Relaxed structures from a DFT study of the etch step (*O)2TiF2 + HF(g) + H2O(g) → (*O)TiF3 + *OH + H2O(g) (HF breaking the Ti-O back bond, with H2O as the proton's relay; once the site has reacted with 1 HF; Ti in place of the reacting Si atom; the site also has a dative bond to *OH) on α-cristobalite SiO2(101) with 4.9 single silanols per nm²

They can include metastable forms, forms that only their symmetry keeps from distorting, and reference structures, such as a clean host or a free molecule. Many lattices were held, and may come from another functional. Learned potentials proposed many of the starting structures, and made any amorphous part.

A slab (3 F, 19 H, 64 O, 31 Si and 1 Ti atoms), relaxed in r2SCAN+rVV10 with the first 40 atoms held:
118
Lattice="12.8567 0 0 -2.0524 12.6918 0 0 0 25" pbc="T T F"
H 7.08 2.814 6
H 3.353 5.987 6
H -0.375 9.16 6
H 8.755 12.333 6
H 1.73 0.184 6.474
H 10.859 3.357 6.474
H 7.132 6.53 6.474
H 3.405 9.703 6.474
O 5.86 1.102 7.332
O 2.133 4.275 7.332
O 11.262 7.448 7.332
O 7.535 10.621 7.332
Si 6.589 2.542 7.355
Si 2.862 5.715 7.355
Si -0.866 8.888 7.355
Si 8.264 12.061 7.355
Si 2.254 0.295 7.843
O 9.267 0.518 7.774
Si 11.383 3.467 7.843
O 5.539 3.691 7.774
Si 7.656 6.64 7.843
O 1.812 6.864 7.774
Si 3.929 9.813 7.843
O 10.941 10.037 7.774
O 0 2.816 7.898
O 9.129 5.989 7.898
O 5.402 9.162 7.898
O 1.675 12.335 7.898
Si 5.232 0.017 8.345
O 2.383 1.84 8.29
Si 1.505 3.19 8.345
O 11.512 5.013 8.29
Si 10.634 6.363 8.345
O 7.785 8.186 8.29
Si 6.907 9.536 8.345
O 4.058 11.358 8.29
O 7.806 2.577 8.414
O 4.078 5.75 8.414
O 0.351 8.923 8.414
O 9.481 12.096 8.414
Si 9.103 1.718 8.842
Si 1.649 8.064 8.848
O 10.409 2.666 8.867
Si 5.38 4.895 8.853
O 6.68 5.853 8.861
O 2.952 9.022 8.863
Si 10.78 11.235 8.85
O -0.778 12.196 8.862
O 5.284 0.619 9.849
O 1.515 3.822 9.832
O 10.659 7.033 9.812
O 6.944 10.181 9.823
O 8.878 1.08 10.317
O 1.451 7.467 10.332
O 10.581 10.646 10.338
O 5.209 4.335 10.354
H 5.574 12.064 10.866
Si 4.548 0.47 11.289
Si 0.874 3.674 11.302
O 9.124 5.532 11.293
Si 9.993 6.889 11.272
O 5.381 8.689 11.338
Si 6.305 10.008 11.291
O 1.639 11.788 11.265
O 0.041 2.288 11.373
O 3.589 1.757 11.525
O 5.429 11.388 11.55
O -0.104 4.92 11.601
O 9.046 8.151 11.588
Si 9.399 1.475 11.815
Si 1.964 7.743 11.844
O 9.623 3.067 11.933
Si 5.706 4.598 11.879
Si 11.087 10.908 11.856
O 10.835 0.763 12.062
O 7.168 3.964 12.125
O 3.419 7.094 12.077
O 2.101 9.323 12.126
O -0.323 10.252 12.101
O -1.629 12.497 12.124
O 5.818 6.18 12.203
Si 12.379 1.117 12.349
Si 8.72 4.355 12.329
O 2.041 3.687 12.421
O 11.163 6.859 12.387
Si 4.943 7.525 12.398
O 7.431 9.991 12.426
Si 1.218 10.658 12.356
O 5.622 0.445 12.491
Si 3.384 2.832 12.728
Si -0.356 6.041 12.749
O 4.646 3.839 12.837
O 0.915 7.031 12.85
Si 8.793 9.202 12.803
O 8.32 0.964 12.875
O 10.024 10.248 12.872
Ti 4.952 12.518 13.49
O 12.458 1.565 13.93
O 8.97 4.776 13.871
O 5.21 8.063 13.903
F 4.32 10.811 13.875
O 1.423 11.212 13.866
O 3.066 2.095 14.142
H 9.853 5.068 14.134
H 4.922 8.971 14.091
O -0.698 5.352 14.183
O 8.657 8.489 14.242
H 2.306 11.049 14.227
H 0.485 1.585 14.322
H 3.706 1.455 14.472
H 7.788 8.144 14.477
H 0.001 4.887 14.65
F 6.616 11.741 14.578
H 10.969 0.985 14.853
H 7.294 12.476 14.862
F 6.531 0.634 14.993
O 10.126 0.799 15.32
H 9.605 1.61 15.262

A slab (3 F, 17 H, 63 O, 31 Si and 1 Ti atoms), relaxed in r2SCAN+rVV10 with the first 40 atoms held:
115
Lattice="12.8567 0 0 -2.0524 12.6918 0 0 0 25" pbc="T T F"
H 7.08 2.814 6
H 3.353 5.987 6
H -0.375 9.16 6
H 8.755 12.333 6
H 1.73 0.184 6.474
H 10.859 3.357 6.474
H 7.132 6.53 6.474
H 3.405 9.703 6.474
O 5.86 1.102 7.332
O 2.133 4.275 7.332
O 11.262 7.448 7.332
O 7.535 10.621 7.332
Si 6.589 2.542 7.355
Si 2.862 5.715 7.355
Si -0.866 8.888 7.355
Si 8.264 12.061 7.355
Si 2.254 0.295 7.843
O 9.267 0.518 7.774
Si 11.383 3.467 7.843
O 5.539 3.691 7.774
Si 7.656 6.64 7.843
O 1.812 6.864 7.774
Si 3.929 9.813 7.843
O 10.941 10.037 7.774
O 0 2.816 7.898
O 9.129 5.989 7.898
O 5.402 9.162 7.898
O 1.675 12.335 7.898
Si 5.232 0.017 8.345
O 2.383 1.84 8.29
Si 1.505 3.19 8.345
O 11.512 5.013 8.29
Si 10.634 6.363 8.345
O 7.785 8.186 8.29
Si 6.907 9.536 8.345
O 4.058 11.358 8.29
O 7.806 2.577 8.414
O 4.078 5.75 8.414
O 0.351 8.923 8.414
O 9.481 12.096 8.414
Si 1.648 8.06 8.846
Si 10.777 11.24 8.847
Si 9.11 1.72 8.852
O 10.409 2.677 8.862
Si 5.377 4.892 8.853
O 6.678 5.849 8.864
O 2.948 9.027 8.868
O -0.77 12.188 8.863
O 1.549 3.897 9.787
O 10.643 7.032 9.814
O 6.924 10.147 9.836
O 5.283 0.547 9.897
O 8.939 1.116 10.336
O 5.178 4.295 10.339
O 1.433 7.447 10.322
O 10.55 10.686 10.345
H 5.076 11.745 10.841
O 0.227 2.163 11.185
Si 0.898 3.634 11.231
O 9.158 5.435 11.247
O 1.561 11.673 11.158
Si 4.454 0.374 11.284
Si 9.982 6.824 11.274
O 5.436 8.513 11.3
Si 6.258 9.907 11.289
O 3.499 1.655 11.524
O -0.176 4.784 11.576
O 9.007 8.062 11.624
O 5.277 11.18 11.597
Si 9.499 1.423 11.84
Si 1.928 7.641 11.849
Si 5.707 4.484 11.863
Si 11.02 10.888 11.875
O 10.986 0.796 11.999
O 7.181 3.87 12.041
O 9.645 3.01 12.102
O 3.397 7.03 12.065
O -0.412 10.142 12.096
O 5.787 6.048 12.249
O 2.031 9.233 12.166
Si 1.126 10.549 12.239
Si 12.516 1.149 12.32
O 2.076 3.72 12.333
Si 8.709 4.309 12.332
O -1.567 12.441 12.253
O 11.163 6.795 12.377
Si 4.937 7.41 12.392
O 7.373 9.923 12.445
O 5.399 0.25 12.613
Si 3.338 2.783 12.7
Si -0.4 5.901 12.738
H 6.059 12.604 12.657
O 4.684 3.662 12.819
O 0.884 6.89 12.823
Si 8.741 9.139 12.817
O 8.49 0.77 12.898
O 9.952 10.213 12.863
O 1.432 11.218 13.736
O -0.142 1.855 13.776
O 8.827 4.888 13.836
O 5.192 7.942 13.897
H 0.769 1.877 14.109
O 2.883 2.096 14.101
O -0.727 5.168 14.148
H -0.457 4.247 14.249
H 9.706 5.066 14.194
H 4.78 8.777 14.16
F 3.883 10.41 14.247
H 0.715 11.708 14.155
Ti 3.435 12.145 14.233
O 8.65 8.462 14.274
H 7.851 7.968 14.488
H 3.5 1.631 14.686
F 6.937 0.055 14.984
F 4.361 0.252 15.4

A slab (3 F, 17 H, 63 O, 31 Si and 1 Ti atoms), relaxed in r2SCAN+rVV10 with the first 40 atoms held:
115
Lattice="12.8567 0 0 -2.0524 12.6918 0 0 0 25" pbc="T T F"
H 7.08 2.814 6
H 3.353 5.987 6
H -0.375 9.16 6
H 8.755 12.333 6
H 1.73 0.184 6.474
H 10.859 3.357 6.474
H 7.132 6.53 6.474
H 3.405 9.703 6.474
O 5.86 1.102 7.332
O 2.133 4.275 7.332
O 11.262 7.448 7.332
O 7.535 10.621 7.332
Si 6.589 2.542 7.355
Si 2.862 5.715 7.355
Si -0.866 8.888 7.355
Si 8.264 12.061 7.355
Si 2.254 0.295 7.843
O 9.267 0.518 7.774
Si 11.383 3.467 7.843
O 5.539 3.691 7.774
Si 7.656 6.64 7.843
O 1.812 6.864 7.774
Si 3.929 9.813 7.843
O 10.941 10.037 7.774
O 0 2.816 7.898
O 9.129 5.989 7.898
O 5.402 9.162 7.898
O 1.675 12.335 7.898
Si 5.232 0.017 8.345
O 2.383 1.84 8.29
Si 1.505 3.19 8.345
O 11.512 5.013 8.29
Si 10.634 6.363 8.345
O 7.785 8.186 8.29
Si 6.907 9.536 8.345
O 4.058 11.358 8.29
O 7.806 2.577 8.414
O 4.078 5.75 8.414
O 0.351 8.923 8.414
O 9.481 12.096 8.414
Si 9.112 1.722 8.842
Si 1.649 8.061 8.844
Si 10.778 11.24 8.846
O 10.408 2.683 8.862
Si 5.377 4.893 8.852
O 6.681 5.845 8.865
O 2.948 9.022 8.869
O -0.772 12.191 8.865
O 1.538 3.879 9.796
O 10.645 7.014 9.823
O 6.912 10.145 9.838
O 5.25 0.597 9.876
O 8.977 1.123 10.33
O 5.176 4.299 10.341
O 1.422 7.443 10.318
O 10.568 10.668 10.341
O 0.167 2.164 11.198
Si 0.874 3.62 11.233
O 1.6 11.655 11.154
Si 4.466 0.371 11.267
O 9.158 5.416 11.267
Si 9.978 6.812 11.279
O 5.454 8.464 11.259
Si 6.216 9.899 11.282
O 3.479 1.623 11.548
O -0.19 4.781 11.573
O 9.002 8.047 11.619
O 5.118 11.036 11.627
Si 9.494 1.412 11.833
Si 1.926 7.623 11.841
Si 5.686 4.474 11.87
Si 11.029 10.878 11.873
H 5.487 11.907 11.875
O 10.958 0.792 12.117
O 7.162 3.856 12.064
O 3.393 7.01 12.05
O -0.395 10.149 12.121
O 9.606 2.987 12.159
O 2.026 9.21 12.185
Si 1.149 10.547 12.232
O -1.586 12.436 12.231
O 2.047 3.69 12.342
O 5.775 6.03 12.282
Si 12.51 1.141 12.351
Si 8.685 4.307 12.353
O 11.154 6.785 12.391
Si 4.933 7.403 12.371
O 7.376 9.934 12.407
O 5.403 0.26 12.613
O 8.384 0.613 12.697
Si 3.315 2.76 12.71
Si -0.405 5.892 12.739
O 4.661 3.644 12.815
O 0.883 6.875 12.822
Si 8.729 9.142 12.793
O 9.961 10.193 12.856
H 8.33 0.632 13.659
O 1.467 11.294 13.693
O -0.1 1.83 13.806
O 8.801 4.878 13.862
O 5.173 7.972 13.868
H 0.824 1.847 14.111
O 2.868 2.107 14.129
H 4.777 8.822 14.108
H 9.678 5.108 14.194
O -0.727 5.16 14.152
Ti 3.475 12.18 14.225
H -0.425 4.25 14.264
O 8.615 8.471 14.257
F 3.89 10.455 14.446
H 7.793 8.013 14.461
H 0.948 11.018 14.456
H 3.462 1.566 14.669
F 7.028 0.165 14.894
F 4.457 0.274 15.434

A slab (3 F, 17 H, 63 O, 31 Si and 1 Ti atoms), relaxed in r2SCAN+rVV10 with the first 40 atoms held:
115
Lattice="12.8567 0 0 -2.0524 12.6918 0 0 0 25" pbc="T T F"
H 7.08 2.814 6
H 3.353 5.987 6
H -0.375 9.16 6
H 8.755 12.333 6
H 1.73 0.184 6.474
H 10.859 3.357 6.474
H 7.132 6.53 6.474
H 3.405 9.703 6.474
O 5.86 1.102 7.332
O 2.133 4.275 7.332
O 11.262 7.448 7.332
O 7.535 10.621 7.332
Si 6.589 2.542 7.355
Si 2.862 5.715 7.355
Si -0.866 8.888 7.355
Si 8.264 12.061 7.355
Si 2.254 0.295 7.843
O 9.267 0.518 7.774
Si 11.383 3.467 7.843
O 5.539 3.691 7.774
Si 7.656 6.64 7.843
O 1.812 6.864 7.774
Si 3.929 9.813 7.843
O 10.941 10.037 7.774
O 0 2.816 7.898
O 9.129 5.989 7.898
O 5.402 9.162 7.898
O 1.675 12.335 7.898
Si 5.232 0.017 8.345
O 2.383 1.84 8.29
Si 1.505 3.19 8.345
O 11.512 5.013 8.29
Si 10.634 6.363 8.345
O 7.785 8.186 8.29
Si 6.907 9.536 8.345
O 4.058 11.358 8.29
O 7.806 2.577 8.414
O 4.078 5.75 8.414
O 0.351 8.923 8.414
O 9.481 12.096 8.414
Si 5.382 4.899 8.842
Si 1.649 8.065 8.848
Si 9.105 1.72 8.854
O 10.409 2.676 8.863
O 6.684 5.849 8.865
O 2.953 9.018 8.868
Si 10.775 11.238 8.851
O -0.774 12.189 8.866
O 1.532 3.794 9.847
O 10.678 7.009 9.818
O 6.908 10.163 9.83
O 5.283 0.6 9.855
O 5.189 4.336 10.339
O 1.424 7.482 10.339
O 10.544 10.665 10.346
O 8.907 1.178 10.359
O 1.581 11.667 11.118
Si 4.452 0.386 11.216
O 9.166 5.382 11.223
Si 9.988 6.781 11.25
O 5.473 8.45 11.215
O 0.026 2.161 11.274
Si 0.85 3.555 11.288
Si 6.199 9.91 11.265
O 3.433 1.655 11.355
O -0.132 4.794 11.605
O 8.983 8.001 11.553
O 5.076 11.001 11.625
Si 9.378 1.402 11.891
Si 5.673 4.51 11.869
Si 1.91 7.676 11.869
Si 10.993 10.845 11.887
O 10.827 0.721 12.098
O 7.148 3.899 12.096
O 3.382 7.063 12.079
O -0.406 10.171 12.106
H 5.351 11.834 12.05
O 2.002 9.253 12.246
Si 1.133 10.606 12.243
O 9.544 2.969 12.286
O 5.75 6.056 12.334
O -1.708 12.404 12.291
Si 12.369 1.094 12.39
Si 8.683 4.333 12.364
O 11.139 6.76 12.384
Si 4.927 7.446 12.364
O 7.37 9.924 12.386
O 1.986 3.512 12.459
O 5.325 0.382 12.567
Si 3.359 2.676 12.612
Si 8.691 9.072 12.735
O 8.306 0.628 12.829
O 4.62 3.662 12.754
Si -0.395 5.905 12.758
O 0.877 6.902 12.843
O 9.956 10.076 12.856
H 7.719 1.109 13.427
O 1.376 11.418 13.672
O 8.964 4.974 13.835
O 5.185 8.091 13.838
O -0.19 1.68 13.878
O 3.405 1.765 13.995
H 8.678 5.882 14.007
H 4.805 8.96 14.023
H 12.433 2.595 14.076
O 8.453 8.239 14.118
O -0.642 5.146 14.175
Ti 5.053 0.13 14.385
H 7.546 8.286 14.449
H 2.591 1.609 14.49
H 11.291 5.139 14.46
H 0.951 11.095 14.476
F 3.988 11.366 14.625
F 6.243 1.353 14.887
F 1.908 12.679 15.814

A slab (3 F, 17 H, 63 O, 31 Si and 1 Ti atoms), relaxed in r2SCAN+rVV10 with the first 40 atoms held:
115
Lattice="12.8567 0 0 -2.0524 12.6918 0 0 0 25" pbc="T T F"
H 7.08 2.814 6
H 3.353 5.987 6
H -0.375 9.16 6
H 8.755 12.333 6
H 1.73 0.184 6.474
H 10.859 3.357 6.474
H 7.132 6.53 6.474
H 3.405 9.703 6.474
O 5.86 1.102 7.332
O 2.133 4.275 7.332
O 11.262 7.448 7.332
O 7.535 10.621 7.332
Si 6.589 2.542 7.355
Si 2.862 5.715 7.355
Si -0.866 8.888 7.355
Si 8.264 12.061 7.355
Si 2.254 0.295 7.843
O 9.267 0.518 7.774
Si 11.383 3.467 7.843
O 5.539 3.691 7.774
Si 7.656 6.64 7.843
O 1.812 6.864 7.774
Si 3.929 9.813 7.843
O 10.941 10.037 7.774
O 0 2.816 7.898
O 9.129 5.989 7.898
O 5.402 9.162 7.898
O 1.675 12.335 7.898
Si 5.232 0.017 8.345
O 2.383 1.84 8.29
Si 1.505 3.19 8.345
O 11.512 5.013 8.29
Si 10.634 6.363 8.345
O 7.785 8.186 8.29
Si 6.907 9.536 8.345
O 4.058 11.358 8.29
O 7.806 2.577 8.414
O 4.078 5.75 8.414
O 0.351 8.923 8.414
O 9.481 12.096 8.414
Si 9.112 1.722 8.843
Si 1.65 8.062 8.845
Si 10.778 11.241 8.846
O 10.408 2.683 8.863
Si 5.377 4.892 8.852
O 6.681 5.845 8.866
O 2.949 9.022 8.868
O -0.772 12.191 8.865
O 1.536 3.875 9.799
O 10.644 7.014 9.823
O 6.916 10.145 9.837
O 5.252 0.592 9.877
O 8.977 1.123 10.331
O 5.173 4.293 10.338
O 1.43 7.452 10.324
O 10.559 10.684 10.346
O 1.579 11.653 11.147
O 0.168 2.156 11.205
Si 0.874 3.615 11.237
Si 4.463 0.358 11.263
O 9.161 5.414 11.271
Si 9.979 6.811 11.281
O 5.457 8.462 11.257
Si 6.215 9.899 11.278
O 3.479 1.617 11.541
O -0.187 4.777 11.581
O 9.003 8.047 11.619
O 5.116 11.037 11.611
Si 9.492 1.409 11.835
Si 1.931 7.633 11.85
Si 5.69 4.469 11.865
Si 11.022 10.878 11.878
H 5.481 11.908 11.863
O 10.956 0.785 12.119
O 7.164 3.848 12.054
O 3.398 7.018 12.064
O -0.402 10.152 12.112
O 9.609 2.984 12.161
O 2.034 9.221 12.191
Si 1.142 10.544 12.238
O 2.048 3.677 12.346
O 5.778 6.024 12.272
O -1.584 12.434 12.265
Si 12.505 1.14 12.36
Si 8.685 4.303 12.353
O 11.156 6.785 12.391
Si 4.942 7.4 12.372
O 7.373 9.937 12.404
O 5.399 0.247 12.609
O 8.38 0.612 12.696
Si 3.322 2.753 12.702
Si -0.401 5.895 12.743
O 4.665 3.639 12.814
O 0.885 6.88 12.821
Si 8.722 9.14 12.793
O 9.955 10.191 12.859
H 8.328 0.615 13.659
O 1.46 11.235 13.73
O -0.116 1.84 13.813
O 8.788 4.869 13.864
O 5.204 7.962 13.868
H 0.804 1.873 14.123
O 2.884 2.076 14.117
H 4.792 8.802 14.117
H 0.741 11.738 14.133
H 9.655 5.126 14.2
O -0.718 5.165 14.158
Ti 3.463 12.139 14.211
H -0.441 4.247 14.26
O 8.595 8.464 14.253
F 3.889 10.412 14.354
H 7.754 8.04 14.459
H 3.519 1.633 14.698
F 7.021 0.107 14.889
F 4.447 0.269 15.404

A slab (3 F, 17 H, 63 O, 31 Si and 1 Ti atoms), relaxed in r2SCAN+rVV10 with the first 40 atoms held:
115
Lattice="12.8567 0 0 -2.0524 12.6918 0 0 0 25" pbc="T T F"
H 7.08 2.814 6
H 3.353 5.987 6
H -0.375 9.16 6
H 8.755 12.333 6
H 1.73 0.184 6.474
H 10.859 3.357 6.474
H 7.132 6.53 6.474
H 3.405 9.703 6.474
O 5.86 1.102 7.332
O 2.133 4.275 7.332
O 11.262 7.448 7.332
O 7.535 10.621 7.332
Si 6.589 2.542 7.355
Si 2.862 5.715 7.355
Si -0.866 8.888 7.355
Si 8.264 12.061 7.355
Si 2.254 0.295 7.843
O 9.267 0.518 7.774
Si 11.383 3.467 7.843
O 5.539 3.691 7.774
Si 7.656 6.64 7.843
O 1.812 6.864 7.774
Si 3.929 9.813 7.843
O 10.941 10.037 7.774
O 0 2.816 7.898
O 9.129 5.989 7.898
O 5.402 9.162 7.898
O 1.675 12.335 7.898
Si 5.232 0.017 8.345
O 2.383 1.84 8.29
Si 1.505 3.19 8.345
O 11.512 5.013 8.29
Si 10.634 6.363 8.345
O 7.785 8.186 8.29
Si 6.907 9.536 8.345
O 4.058 11.358 8.29
O 7.806 2.577 8.414
O 4.078 5.75 8.414
O 0.351 8.923 8.414
O 9.481 12.096 8.414
Si 9.113 1.723 8.842
Si 1.649 8.061 8.843
Si 10.778 11.239 8.845
O 10.408 2.684 8.863
Si 5.377 4.892 8.852
O 6.681 5.845 8.866
O 2.948 9.022 8.869
O -0.772 12.191 8.865
O 1.537 3.877 9.798
O 10.645 7.015 9.822
O 6.911 10.147 9.838
O 5.252 0.595 9.877
O 8.979 1.122 10.329
O 5.174 4.299 10.341
O 1.422 7.443 10.317
O 10.567 10.662 10.337
O 0.17 2.164 11.208
Si 0.879 3.619 11.24
O 1.594 11.657 11.15
Si 4.467 0.369 11.267
O 9.168 5.411 11.266
Si 9.982 6.809 11.279
O 5.455 8.466 11.259
Si 6.219 9.9 11.284
O 3.486 1.625 11.547
O -0.181 4.782 11.586
O 9.002 8.04 11.622
O 5.127 11.039 11.64
Si 9.5 1.407 11.831
Si 1.93 7.625 11.839
Si 5.69 4.475 11.868
Si 11.033 10.872 11.867
H 5.501 11.908 11.892
O 3.397 7.008 12.046
O 10.963 0.786 12.116
O 7.166 3.856 12.054
O -0.393 10.138 12.112
O 9.609 2.982 12.158
O 2.034 9.212 12.179
Si 1.149 10.545 12.225
O -1.578 12.43 12.22
O 2.055 3.688 12.347
Si 8.689 4.302 12.35
O 5.78 6.031 12.279
Si 12.516 1.132 12.353
O 11.159 6.789 12.389
Si 4.936 7.402 12.37
O 7.381 9.93 12.407
O 5.399 0.251 12.614
O 8.388 0.609 12.694
Si 3.324 2.759 12.712
Si -0.4 5.9 12.744
O 4.669 3.645 12.817
O 0.888 6.883 12.824
Si 8.734 9.139 12.793
O 9.967 10.19 12.853
H 8.348 0.617 13.657
O 1.459 11.293 13.688
O -0.095 1.802 13.816
O 8.8 4.872 13.86
O 5.174 7.968 13.868
H 0.829 1.821 14.12
O 2.883 2.102 14.131
H 4.766 8.812 14.11
H 9.677 5.097 14.195
O -0.731 5.184 14.164
Ti 3.477 12.154 14.219
H -0.393 4.294 14.313
O 8.626 8.474 14.26
H 7.807 8.012 14.468
F 3.86 10.422 14.453
H 0.97 10.971 14.454
H 3.482 1.565 14.669
F 7.045 0.111 14.879
F 4.479 0.257 15.434
